Relaxed structures from a DFT study of these cases:
- a regular Sn-Al bond with added H near the interface of amorphous Al2O3 on SnO(001)
- a regular Sn-Al bond near the interface of amorphous Al2O3 on SnO(001)

They can include metastable forms and reference structures, such as a clean host or a free molecule. Learned potentials proposed many of the starting structures, and made any amorphous part.

A periodic cell (Al50HO123Sn48, net moment 1 μB), relaxed in r2SCAN+rVV10:
222
Lattice="10.7281 0 0 0 10.7281 0 0 0 28.4067" pbc="T T T"
Sn 6.987 1.928 1.635
Sn 4.445 4.559 1.602
Sn 9.924 4.769 1.605
Sn 7.165 7.396 1.58
Sn 1.646 2.003 1.704
Sn 9.7 10.155 1.65
Sn 1.836 7.432 1.841
Sn 4.269 9.936 1.871
O 8.441 3.401 2.567
O 5.908 5.898 2.643
O 3.227 5.965 2.787
O 8.59 6.092 2.776
O 5.743 8.57 2.816
O 0.38 8.839 2.776
O 8.433 8.776 2.823
O 5.586 0.532 2.883
O 2.886 0.605 2.914
O 8.25 0.733 2.918
O 0.226 0.772 2.913
O 5.749 3.222 2.902
O 3.073 3.278 2.856
O 0.387 3.46 2.918
O 0.56 6.148 2.915
O 3.058 8.623 3.181
Sn 7.183 4.666 3.801
Sn 4.338 1.946 4.034
Sn 9.655 2.12 3.969
Sn 1.819 4.679 4.016
Sn 4.542 7.203 4.014
Sn 9.809 7.45 3.962
Sn 7.043 10.004 4.005
Sn 1.577 10.097 4.094
H 7.689 4.066 6.152
Sn 6.869 1.696 6.496
Sn 10.059 4.822 6.493
Sn 1.621 1.919 6.565
Sn 4.507 4.47 6.56
Sn 1.901 7.303 6.573
Sn 7.238 7.253 6.561
Sn 4.346 9.803 6.576
Sn 9.732 10.06 6.562
O 8.123 3.62 6.92
O 2.943 0.485 7.631
O 5.981 5.771 7.64
O 0.436 8.694 7.59
O 5.61 0.373 7.725
O 3.014 3.17 7.694
O 3.291 5.847 7.693
O 8.707 6.034 7.742
O 5.812 8.457 7.695
O 0.276 0.642 7.783
O 8.293 0.73 7.768
O 5.714 3.046 7.81
O 0.267 3.353 7.766
O 0.654 6.032 7.769
O 8.488 8.725 7.757
O 3.133 8.53 7.882
Sn 7.249 4.48 8.787
Sn 4.307 1.785 8.881
Sn 1.841 4.583 8.886
Sn 4.577 7.125 8.879
Sn 9.916 7.382 8.877
Sn 7.05 9.908 8.897
Sn 1.688 9.951 8.865
Sn 9.742 1.921 8.984
Sn 1.726 1.777 11.288
Sn 4.646 4.403 11.313
Sn 9.959 4.472 11.282
Sn 1.958 7.182 11.309
Sn 7.189 7.152 11.306
Sn 9.728 9.96 11.301
Sn 7.064 1.766 11.383
Sn 4.385 9.781 11.387
O 0.424 8.556 12.339
O 3.209 3.06 12.364
O 8.545 3.164 12.368
O 3.34 5.766 12.385
O 8.689 5.854 12.409
O 2.966 0.405 12.467
O 5.654 0.386 12.534
O 0.292 0.522 12.456
O 0.511 3.181 12.521
O 6.02 5.742 12.462
O 0.664 5.88 12.467
O 5.817 8.438 12.471
O 8.329 0.46 12.554
O 8.497 8.514 12.573
O 5.859 3.076 12.665
O 3.118 8.447 12.68
Sn 9.943 7.197 13.374
Sn 1.977 4.431 13.551
Sn 4.378 1.747 13.69
Sn 9.8 1.867 13.665
Sn 7.286 4.452 13.663
Sn 4.558 7.077 13.703
Sn 7.065 9.816 13.688
Sn 1.68 9.87 13.674
O 10.497 4.578 15.616
Al 10.423 6.539 15.889
O 1.529 6.267 16.064
O 3.109 8.805 16.41
Al 1.384 4.541 16.536
O 0.123 8.209 16.67
O 8.951 6.073 16.91
Al 1.904 7.726 16.954
O 2.609 3.505 17.058
Al 9.535 4.396 17.089
O 8.895 0.059 17.302
O 0.569 1.636 17.299
O 8.637 2.982 17.566
Al 9.88 9.305 17.634
Al 3.877 9.801 17.577
O 5.815 4.051 17.661
Al 2.194 2.017 17.814
O 3.396 0.717 17.892
Al 9.702 1.537 17.871
O 8.319 8.551 17.962
O 5.658 9.417 17.975
O 0.284 4.716 18.051
Al 7.339 10.225 18.174
Al 6.967 2.987 18.367
Al 8.362 6.857 18.376
O 4.367 6.697 18.484
O 6.708 1.244 18.691
O 1.731 7.111 18.652
O 6.761 6.647 18.913
Al 5.739 5.152 19.013
Al 5.535 7.914 18.971
O 3.054 9.325 19.095
O 10.711 9.444 19.209
Al 0.495 5.921 19.365
O 9.586 1.259 19.594
O 9.454 6.196 19.588
O 2.195 1.948 19.679
Al 3.231 6.167 19.687
Al 3.012 0.285 19.817
O 7.087 4.088 19.798
Al 1.579 8.585 19.928
O 7.679 10.128 19.964
O 1.888 5.021 20.19
O 4.568 5.156 20.43
Al 9.534 10.092 20.446
Al 6.426 0.791 20.461
O 4.561 0.591 20.649
O 5.676 8.406 20.702
Al 2.09 3.315 20.807
O 0.538 7.288 20.778
O 2.987 7.365 21.03
Al 9.977 2.045 21.069
O 1.885 10.008 21.086
O 8.935 8.483 21.308
O 6.239 2.307 21.421
Al 9.408 6.696 21.363
Al 7.22 9.014 21.532
O 0.569 3.068 21.604
Al 7.24 3.898 21.569
O 10.05 0.419 21.828
O 3.556 3.176 21.802
O 8.841 3.163 21.831
O 7.855 5.817 21.895
Al 4.449 7.931 21.908
Al 4.618 1.801 21.965
Al 1.475 6.44 22.079
O 6.85 10.69 22.103
Al 4.333 4.851 22.222
O 10.569 5.599 22.356
O 4.975 6.502 22.734
Al 2.084 9.494 22.745
Al 10.099 3.917 22.933
O 2.618 5.294 22.898
O 6.007 4.331 23.012
O 3.846 9.223 22.962
Al 6.719 6.35 23.145
O 6.9 8.245 23.098
O 1.479 7.859 23.232
Al 10.491 0.587 23.539
Al 7.379 0.613 23.617
O 4.38 1.083 23.556
O 1.351 10.626 23.847
O 10.479 2.304 23.936
O 7.282 2.271 24.128
O 8.942 10.684 24.129
O 9.103 4.409 24.35
Al 4.658 9.981 24.355
O 3.987 3.676 24.648
Al 2.643 4.827 24.629
Al 5.854 3.355 24.676
O 6.406 10.4 24.825
O 7.132 6.628 24.853
Al 1.434 7.452 24.94
Al 6.924 8.442 24.904
Al 3.723 1.834 25.095
O 1.059 4.302 25.202
O 5.126 8.405 25.256
Al 8.377 2.987 25.43
O 2.877 6.439 25.407
O 10.661 6.725 25.475
Al 0.475 2.544 25.583
O 3.588 10.611 25.631
O 2.086 1.839 25.704
Al 10.076 5.03 25.708
Al 1.672 0.006 25.816
O 1.406 8.917 25.819
O 5.283 2.035 25.89
O 6.969 4.024 25.907
Al 9.086 10.601 25.919
O 10.682 0.595 25.987
O 8.461 8.862 26.032
Al 4.309 7.203 26.294
Al 6.308 0.741 26.429
O 8.012 1.186 26.427
Al 7.052 5.708 26.354
O 9.84 3.326 26.46
Al 9.58 7.553 26.684
O 8.757 5.975 26.869
O 5.532 6.22 27.004
O 3.408 8.234 27.425
Al 3.874 9.986 27.386
Al 1.586 8.688 27.609
O 5.517 10.493 27.587
O 2.125 10.406 27.696
O 10.662 8.155 27.905

A periodic cell (Al50HO123Sn48, charge +1), relaxed in r2SCAN+rVV10:
222
Lattice="10.7281 0 0 0 10.7281 0 0 0 28.4067" pbc="T T T"
Sn 7.027 1.931 1.61
Sn 4.453 4.508 1.603
Sn 9.92 4.742 1.588
Sn 7.195 7.389 1.581
Sn 9.754 10.12 1.631
Sn 1.695 1.943 1.691
Sn 1.877 7.358 1.806
Sn 4.329 9.868 1.834
O 8.457 3.409 2.63
O 5.913 5.877 2.597
O 0.436 8.782 2.747
O 5.651 0.515 2.801
O 3.229 5.877 2.816
O 8.592 6.095 2.782
O 2.954 0.525 2.898
O 0.289 0.716 2.915
O 8.307 0.748 2.893
O 3.081 3.199 2.907
O 5.767 3.203 2.906
O 0.395 3.406 2.878
O 0.561 6.089 2.873
O 5.803 8.555 2.858
O 8.491 8.786 2.858
O 3.104 8.539 3.169
Sn 7.194 4.654 3.802
Sn 9.859 7.42 3.938
Sn 4.391 1.871 4.006
Sn 9.702 2.084 3.956
Sn 1.803 4.624 3.997
Sn 4.575 7.148 4.001
Sn 7.089 10.029 3.98
Sn 1.636 10.028 4.06
H 6.66 5.111 6.221
Sn 1.655 1.866 6.545
Sn 7.038 1.877 6.523
Sn 4.3 4.319 6.462
Sn 9.894 4.675 6.522
Sn 1.875 7.267 6.524
Sn 7.374 7.48 6.461
Sn 4.393 9.815 6.528
Sn 9.782 10.06 6.54
O 6.212 5.54 6.993
O 2.994 0.437 7.615
O 5.689 0.393 7.635
O 8.425 3.353 7.607
O 0.47 8.66 7.563
O 8.35 0.677 7.741
O 3.009 3.102 7.738
O 0.364 3.305 7.732
O 3.372 5.795 7.699
O 0.633 5.971 7.7
O 8.652 6.094 7.7
O 5.854 8.375 7.704
O 0.316 0.619 7.757
O 5.689 3.1 7.782
O 8.544 8.764 7.788
O 3.141 8.505 7.876
Sn 7.163 4.593 8.735
Sn 9.954 7.341 8.842
Sn 4.376 1.74 8.851
Sn 9.72 1.989 8.85
Sn 1.812 4.554 8.866
Sn 4.454 7.234 8.917
Sn 1.704 9.935 8.851
Sn 7.089 9.96 8.875
Sn 1.736 1.751 11.311
Sn 9.898 4.505 11.292
Sn 9.733 9.973 11.336
Sn 7.056 1.85 11.403
Sn 4.602 4.4 11.36
Sn 1.966 7.175 11.361
Sn 7.174 7.225 11.364
Sn 4.393 9.759 11.452
O 0.454 8.545 12.34
O 3.172 3.015 12.401
O 8.504 3.243 12.419
O 3.3 5.744 12.448
O 5.988 5.774 12.44
O 0.619 5.871 12.435
O 8.653 5.932 12.424
O 2.978 0.355 12.489
O 5.664 0.432 12.498
O 0.294 0.531 12.47
O 8.328 0.543 12.532
O 0.464 3.192 12.462
O 5.826 8.48 12.586
O 8.529 8.604 12.621
O 5.827 3.112 12.722
O 3.126 8.414 12.741
Sn 9.944 7.224 13.397
Sn 1.916 4.409 13.565
Sn 4.378 1.744 13.725
Sn 9.794 1.903 13.673
Sn 7.244 4.518 13.705
Sn 1.685 9.856 13.718
Sn 7.082 9.907 13.723
Sn 4.546 7.064 13.78
O 10.494 4.602 15.611
Al 10.434 6.556 15.907
O 1.543 6.279 16.051
O 3.122 8.818 16.376
Al 1.382 4.556 16.546
O 0.138 8.226 16.659
O 8.953 6.095 16.904
O 2.618 3.515 17.023
Al 1.923 7.739 16.95
Al 9.532 4.416 17.09
O 8.904 0.074 17.281
O 0.573 1.664 17.269
O 8.638 2.995 17.544
O 5.824 4.068 17.64
Al 9.888 9.32 17.626
Al 3.885 9.817 17.556
Al 2.2 2.031 17.793
O 3.402 0.733 17.859
Al 9.709 1.553 17.854
O 8.326 8.568 17.946
O 0.287 4.736 18.043
O 5.663 9.431 17.954
Al 7.346 10.242 18.161
Al 6.97 3 18.352
Al 8.365 6.878 18.375
O 4.365 6.72 18.463
O 1.733 7.125 18.639
O 6.713 1.257 18.673
O 6.761 6.664 18.897
Al 5.747 5.165 18.997
Al 5.537 7.931 18.957
O 3.049 9.343 19.065
O 10.717 9.461 19.198
Al 0.5 5.94 19.364
O 9.594 1.278 19.574
O 9.458 6.211 19.579
O 2.203 1.965 19.654
Al 3.239 6.183 19.675
Al 3.017 0.3 19.799
O 7.095 4.104 19.78
Al 1.586 8.601 19.917
O 7.685 10.145 19.949
O 1.896 5.035 20.173
Al 6.432 0.806 20.447
O 4.578 5.176 20.413
Al 9.538 10.107 20.435
O 4.567 0.608 20.629
O 5.681 8.424 20.687
Al 2.097 3.329 20.79
O 0.543 7.305 20.766
O 2.993 7.385 21.013
Al 9.981 2.065 21.051
O 1.897 10.026 21.069
O 8.939 8.499 21.295
O 6.248 2.324 21.403
Al 9.411 6.712 21.355
Al 7.224 9.03 21.521
O 0.575 3.083 21.587
Al 7.247 3.916 21.553
O 10.053 0.438 21.809
O 3.564 3.193 21.783
O 8.847 3.182 21.817
Al 4.625 1.818 21.946
O 7.859 5.834 21.883
Al 4.455 7.946 21.894
Al 1.48 6.458 22.068
O 6.855 10.707 22.09
Al 4.34 4.868 22.207
O 10.576 5.617 22.343
O 4.981 6.519 22.722
Al 2.093 9.515 22.73
Al 10.105 3.935 22.919
O 2.624 5.313 22.881
O 3.853 9.239 22.948
O 6.015 4.348 22.997
Al 6.724 6.367 23.134
O 6.904 8.263 23.088
O 1.486 7.88 23.217
Al 10.496 0.609 23.517
O 4.39 1.101 23.539
Al 7.388 0.634 23.602
O 1.356 10.648 23.83
O 10.485 2.324 23.925
O 7.292 2.29 24.118
O 8.951 10.705 24.117
O 9.111 4.43 24.339
Al 4.671 10.002 24.331
O 3.995 3.697 24.631
Al 2.65 4.846 24.612
Al 5.863 3.376 24.661
O 7.137 6.647 24.844
O 6.416 10.421 24.815
Al 1.445 7.471 24.922
Al 6.935 8.461 24.893
Al 3.731 1.859 25.073
O 1.069 4.321 25.19
O 5.137 8.43 25.254
Al 8.387 3.011 25.417
O 2.888 6.458 25.391
O 10.674 6.745 25.469
Al 0.483 2.565 25.57
O 3.593 10.626 25.606
O 2.095 1.858 25.689
Al 10.088 5.05 25.694
Al 1.676 0.03 25.788
O 1.407 8.941 25.799
O 5.288 2.056 25.874
O 6.976 4.044 25.897
Al 9.095 10.624 25.904
O 10.691 0.616 25.985
O 8.477 8.883 26.029
Al 7.063 5.728 26.345
Al 4.322 7.215 26.279
Al 6.314 0.763 26.413
O 8.018 1.203 26.423
O 9.85 3.347 26.45
Al 9.597 7.574 26.677
O 8.767 5.999 26.866
O 5.546 6.244 27.009
Al 3.884 9.999 27.338
O 3.412 8.249 27.404
Al 1.6 8.709 27.575
O 5.51 10.536 27.587
O 2.144 10.421 27.688
O 10.689 8.162 27.909

A periodic cell (Al50HO123Sn48, charge +1), relaxed in r2SCAN+rVV10:
222
Lattice="10.7281 0 0 0 10.7281 0 0 0 28.4067" pbc="T T T"
Sn 7.193 1.964 1.589
Sn 4.569 4.67 1.602
Sn 10.043 4.702 1.556
Sn 7.091 7.43 1.576
Sn 9.736 10.073 1.592
Sn 1.887 2.007 1.673
Sn 1.791 7.441 1.819
Sn 4.314 10.034 1.853
O 8.582 6.043 2.579
O 0.411 0.69 2.717
O 8.689 3.362 2.676
O 3.22 6.049 2.743
O 5.749 0.643 2.768
O 6.001 3.319 2.825
O 5.898 6.01 2.803
O 8.355 8.728 2.823
O 0.294 8.759 2.836
O 8.424 0.701 2.886
O 0.631 3.369 2.886
O 3.324 3.374 2.882
O 0.549 6.071 2.887
O 5.671 8.687 2.881
O 3.063 0.7 3.038
O 2.973 8.698 3.128
Sn 7.324 4.69 3.791
Sn 9.887 2.022 3.908
Sn 9.747 7.361 3.909
Sn 4.573 2.038 4.013
Sn 1.931 4.694 3.98
Sn 4.48 7.297 4.02
Sn 7.097 10.074 3.97
Sn 1.619 10.114 4.055
H 7.838 5.191 6.183
Sn 7.29 1.924 6.526
Sn 10.169 4.412 6.461
Sn 4.574 4.679 6.521
Sn 1.743 7.316 6.527
Sn 6.975 7.51 6.451
Sn 9.831 9.934 6.524
Sn 4.433 10.079 6.544
Sn 1.955 1.937 6.551
O 8.258 5.624 6.97
O 0.506 0.563 7.572
O 3.102 6 7.62
O 8.537 0.478 7.727
O 5.867 0.678 7.651
O 8.776 3.172 7.685
O 3.359 3.333 7.714
O 6.042 3.359 7.689
O 0.366 5.916 7.725
O 5.805 6.093 7.726
O 3.049 8.688 7.669
O 5.709 8.77 7.722
O 3.187 0.649 7.798
O 0.71 3.218 7.787
O 8.4 8.446 7.751
O 0.375 8.633 7.788
Sn 7.308 4.667 8.726
Sn 9.966 1.838 8.845
Sn 4.416 7.348 8.835
Sn 4.629 2.001 8.867
Sn 1.942 4.626 8.868
Sn 9.885 7.33 8.898
Sn 1.792 10.01 8.854
Sn 7.132 9.994 8.867
Sn 1.927 1.827 11.31
Sn 10.022 4.433 11.3
Sn 4.714 4.598 11.332
Sn 1.881 7.253 11.327
Sn 9.806 9.911 11.329
Sn 7.264 1.884 11.38
Sn 7.106 7.282 11.363
Sn 4.442 9.967 11.42
O 0.457 0.486 12.333
O 8.634 5.848 12.316
O 3.391 3.221 12.36
O 3.284 5.926 12.373
O 0.366 8.521 12.45
O 8.498 0.457 12.517
O 5.835 0.6 12.486
O 0.68 3.141 12.504
O 8.718 3.162 12.505
O 0.599 5.841 12.457
O 5.754 8.648 12.546
O 3.137 0.565 12.625
O 6.04 3.274 12.552
O 5.964 5.941 12.599
O 8.434 8.499 12.61
O 3.056 8.596 12.576
Sn 9.866 7.144 13.399
Sn 2.035 4.498 13.558
Sn 9.994 1.833 13.676
Sn 4.579 1.944 13.703
Sn 7.355 4.566 13.686
Sn 4.484 7.242 13.739
Sn 1.736 9.945 13.707
Sn 7.128 9.951 13.703
O 10.475 4.536 15.617
Al 10.388 6.503 15.908
O 1.494 6.238 16.066
O 3.062 8.789 16.391
Al 1.348 4.516 16.562
O 0.085 8.185 16.648
O 8.92 6.034 16.913
O 2.578 3.46 17.015
Al 1.867 7.704 16.957
Al 9.505 4.357 17.095
O 8.858 0.027 17.289
O 0.53 1.614 17.288
O 8.598 2.945 17.548
O 5.781 4.022 17.648
Al 9.841 9.273 17.628
Al 3.839 9.773 17.57
Al 2.159 1.985 17.802
O 3.364 0.69 17.869
Al 9.665 1.502 17.866
O 8.281 8.516 17.947
O 5.62 9.385 17.959
O 0.253 4.686 18.057
Al 7.301 10.195 18.167
Al 6.929 2.954 18.357
Al 8.324 6.826 18.378
O 4.321 6.678 18.47
O 1.685 7.088 18.646
O 6.67 1.212 18.679
O 6.719 6.616 18.9
Al 5.707 5.118 19.006
Al 5.496 7.885 18.963
O 3.009 9.302 19.08
O 10.672 9.415 19.2
Al 0.46 5.898 19.374
O 9.546 1.232 19.585
O 9.418 6.168 19.586
O 2.164 1.925 19.663
Al 3.2 6.143 19.686
Al 2.975 0.259 19.811
O 7.056 4.058 19.785
Al 1.542 8.559 19.926
O 7.642 10.097 19.953
O 1.858 4.994 20.181
O 4.539 5.134 20.422
Al 9.496 10.064 20.441
Al 6.39 0.764 20.453
O 4.525 0.566 20.639
O 5.639 8.379 20.692
Al 2.056 3.288 20.798
O 0.502 7.263 20.776
O 2.951 7.343 21.023
Al 9.939 2.02 21.059
O 1.851 9.985 21.078
O 8.898 8.457 21.302
O 6.205 2.282 21.41
Al 9.37 6.67 21.362
Al 7.183 8.988 21.524
O 0.532 3.043 21.591
Al 7.205 3.873 21.56
O 10.015 0.394 21.817
O 8.805 3.137 21.825
O 3.521 3.153 21.792
O 7.818 5.791 21.888
Al 4.415 7.906 21.902
Al 4.583 1.778 21.954
Al 1.439 6.417 22.079
O 6.817 10.665 22.093
Al 4.298 4.826 22.218
O 10.535 5.574 22.35
O 4.939 6.477 22.73
Al 2.051 9.472 22.738
Al 10.063 3.892 22.925
O 2.582 5.273 22.894
O 5.974 4.306 23.004
O 3.812 9.2 22.955
Al 6.683 6.324 23.139
O 6.859 8.221 23.09
O 1.445 7.838 23.227
Al 10.457 0.566 23.525
O 4.347 1.061 23.547
Al 7.348 0.593 23.605
O 1.316 10.604 23.841
O 10.448 2.282 23.929
O 7.249 2.249 24.123
O 8.911 10.664 24.12
O 9.072 4.386 24.346
Al 4.627 9.963 24.34
O 3.954 3.658 24.64
Al 2.611 4.808 24.625
Al 5.822 3.335 24.668
O 7.103 6.607 24.847
O 6.374 10.38 24.816
Al 1.402 7.429 24.933
Al 6.891 8.42 24.895
Al 3.689 1.819 25.082
O 1.029 4.282 25.202
O 5.093 8.39 25.256
Al 8.345 2.967 25.423
O 2.845 6.42 25.409
O 10.626 6.704 25.467
Al 0.443 2.523 25.575
O 3.555 10.59 25.619
O 2.053 1.817 25.696
Al 10.049 5.007 25.701
O 1.38 8.895 25.814
Al 1.636 10.714 25.8
O 5.248 2.016 25.882
O 6.936 4.003 25.903
Al 9.053 10.581 25.907
O 10.649 0.572 25.989
O 8.429 8.842 26.028
Al 7.021 5.687 26.346
Al 4.279 7.185 26.292
Al 6.276 0.721 26.412
O 7.979 1.163 26.423
O 9.809 3.303 26.457
Al 9.548 7.532 26.671
O 8.724 5.957 26.878
O 5.504 6.204 27.002
O 3.386 8.22 27.435
Al 3.842 9.975 27.359
Al 1.56 8.668 27.596
O 5.48 10.494 27.591
O 2.094 10.387 27.694
O 10.636 8.125 27.898

A periodic cell (Al50HO123Sn48, charge +1), relaxed in r2SCAN+rVV10:
222
Lattice="10.7281 0 0 0 10.7281 0 0 0 28.4067" pbc="T T T"
Sn 7.091 1.828 1.588
Sn 4.459 4.603 1.594
Sn 10.103 4.722 1.566
Sn 7.136 7.481 1.57
Sn 9.755 10.085 1.629
Sn 1.808 1.959 1.692
Sn 1.841 7.41 1.834
Sn 4.298 9.959 1.861
O 8.634 3.37 2.61
O 5.933 5.939 2.7
O 8.613 6.042 2.689
O 5.688 0.576 2.804
O 0.346 0.702 2.818
O 5.94 3.252 2.842
O 3.249 5.981 2.802
O 5.724 8.611 2.846
O 0.366 8.768 2.806
O 8.36 0.704 2.925
O 3.25 3.291 2.883
O 0.558 3.384 2.881
O 0.574 6.079 2.908
O 8.421 8.732 2.851
O 3 0.62 3.005
O 3.036 8.635 3.17
Sn 7.299 4.65 3.487
Sn 9.823 2.036 3.96
Sn 1.897 4.648 4.033
Sn 9.826 7.402 3.971
Sn 7.096 10.028 4.023
Sn 4.469 1.946 4.053
Sn 4.51 7.265 4.063
Sn 1.623 10.069 4.106
H 7.384 4.65 5.194
Sn 1.801 1.909 6.545
Sn 7.157 1.902 6.548
Sn 9.971 4.618 6.546
Sn 1.837 7.275 6.544
Sn 4.4 9.921 6.549
Sn 9.76 9.977 6.541
Sn 4.588 4.555 6.553
Sn 7.199 7.289 6.551
O 5.74 0.539 7.623
O 0.376 0.588 7.639
O 8.594 3.27 7.619
O 3.256 5.902 7.635
O 0.4 8.627 7.612
O 5.771 8.586 7.648
O 3.055 0.535 7.704
O 8.416 0.588 7.734
O 3.227 3.217 7.653
O 0.542 3.268 7.722
O 0.582 5.946 7.724
O 5.945 5.901 7.699
O 8.621 5.957 7.654
O 8.454 8.633 7.739
O 5.909 3.22 7.767
O 3.094 8.58 7.764
Sn 4.485 1.87 8.846
Sn 9.844 1.923 8.828
Sn 1.914 4.582 8.839
Sn 7.281 4.585 8.839
Sn 4.52 7.233 8.841
Sn 9.883 7.288 8.837
Sn 1.718 9.944 8.836
Sn 7.083 9.953 8.848
Sn 1.82 1.789 11.308
Sn 4.67 4.492 11.334
Sn 9.983 4.465 11.278
Sn 1.937 7.208 11.324
Sn 7.155 7.228 11.337
Sn 9.745 9.942 11.317
Sn 7.149 1.835 11.381
Sn 4.391 9.861 11.419
O 0.344 0.515 12.395
O 3.287 3.117 12.361
O 8.624 3.183 12.416
O 3.319 5.828 12.408
O 8.671 5.87 12.358
O 0.396 8.539 12.359
O 5.716 0.492 12.498
O 8.386 0.482 12.545
O 0.583 3.168 12.486
O 6.003 5.844 12.515
O 0.636 5.861 12.451
O 5.782 8.542 12.505
O 3.025 0.465 12.567
O 5.94 3.172 12.624
O 8.468 8.525 12.588
O 3.086 8.502 12.66
Sn 9.915 7.182 13.379
Sn 1.991 4.453 13.555
Sn 4.468 1.838 13.705
Sn 9.88 1.864 13.662
Sn 7.324 4.52 13.67
Sn 4.531 7.15 13.736
Sn 1.685 9.893 13.699
Sn 7.078 9.895 13.696
O 10.492 4.585 15.617
Al 10.414 6.545 15.899
O 1.522 6.276 16.06
O 3.092 8.824 16.4
Al 1.373 4.553 16.549
O 0.111 8.218 16.661
O 8.941 6.081 16.91
O 2.603 3.513 17.045
Al 1.894 7.738 16.954
Al 9.525 4.403 17.092
O 8.884 0.068 17.295
O 0.558 1.656 17.292
O 8.624 2.99 17.557
Al 9.867 9.313 17.63
Al 3.865 9.813 17.576
O 5.807 4.064 17.653
Al 2.184 2.03 17.811
O 3.384 0.729 17.886
Al 9.691 1.546 17.865
O 8.306 8.56 17.958
O 5.645 9.427 17.97
O 0.275 4.728 18.053
Al 7.327 10.237 18.172
Al 6.955 2.997 18.361
Al 8.35 6.867 18.377
O 4.353 6.712 18.48
O 1.717 7.123 18.649
O 6.696 1.255 18.688
O 6.748 6.657 18.911
Al 5.729 5.162 19.008
Al 5.524 7.925 18.969
O 3.039 9.338 19.091
O 10.699 9.456 19.204
Al 0.483 5.936 19.368
O 9.574 1.272 19.587
O 9.443 6.207 19.588
O 2.186 1.964 19.676
Al 3.222 6.18 19.686
Al 3.001 0.298 19.813
O 7.077 4.098 19.793
Al 1.565 8.599 19.925
O 7.667 10.14 19.962
O 1.876 5.035 20.194
O 4.559 5.17 20.428
Al 9.521 10.105 20.441
Al 6.415 0.804 20.458
O 4.55 0.605 20.648
O 5.666 8.418 20.701
Al 2.08 3.327 20.807
O 0.526 7.302 20.778
O 2.976 7.377 21.03
Al 9.964 2.062 21.06
O 1.873 10.022 21.084
O 8.924 8.497 21.307
O 6.232 2.32 21.423
Al 9.398 6.711 21.363
Al 7.21 9.026 21.53
O 0.558 3.079 21.605
Al 7.231 3.912 21.564
O 10.035 0.436 21.82
O 3.545 3.191 21.805
O 8.83 3.176 21.833
O 7.846 5.829 21.896
Al 4.438 7.941 21.905
Al 4.608 1.815 21.961
Al 1.467 6.452 22.074
O 6.839 10.702 22.104
Al 4.324 4.866 22.22
O 10.561 5.614 22.357
O 4.967 6.516 22.737
Al 2.075 9.508 22.741
Al 10.089 3.932 22.929
O 2.609 5.31 22.902
O 6 4.345 23.014
O 3.836 9.234 22.962
Al 6.71 6.363 23.145
O 6.892 8.259 23.1
O 1.47 7.873 23.23
Al 10.481 0.605 23.523
Al 7.375 0.631 23.611
O 4.375 1.097 23.556
O 1.338 10.639 23.847
O 10.469 2.318 23.944
O 7.277 2.285 24.137
O 8.939 10.703 24.131
Al 4.655 10 24.342
O 9.101 4.425 24.356
Al 2.638 4.842 24.629
Al 5.85 3.372 24.675
O 3.982 3.693 24.654
O 6.402 10.417 24.827
O 7.125 6.643 24.857
Al 1.433 7.464 24.933
Al 6.921 8.457 24.902
Al 3.717 1.856 25.089
O 1.059 4.316 25.215
O 5.124 8.428 25.269
Al 8.375 3.007 25.429
O 2.876 6.455 25.414
O 10.661 6.739 25.482
Al 0.469 2.557 25.586
O 3.582 10.621 25.624
O 2.081 1.851 25.704
Al 10.08 5.043 25.708
Al 1.661 0.022 25.8
O 1.402 8.931 25.816
O 5.274 2.051 25.893
O 6.964 4.04 25.914
Al 9.082 10.62 25.916
O 10.678 0.609 26.01
O 8.463 8.878 26.042
Al 4.31 7.215 26.296
Al 6.301 0.754 26.418
O 8.005 1.195 26.442
Al 7.051 5.725 26.356
O 9.836 3.342 26.469
Al 9.583 7.569 26.684
O 8.754 5.996 26.889
O 5.538 6.246 27.026
O 3.409 8.248 27.435
Al 3.871 10.001 27.356
Al 1.59 8.702 27.591
O 5.503 10.533 27.607
O 2.127 10.416 27.703
O 10.675 8.153 27.919
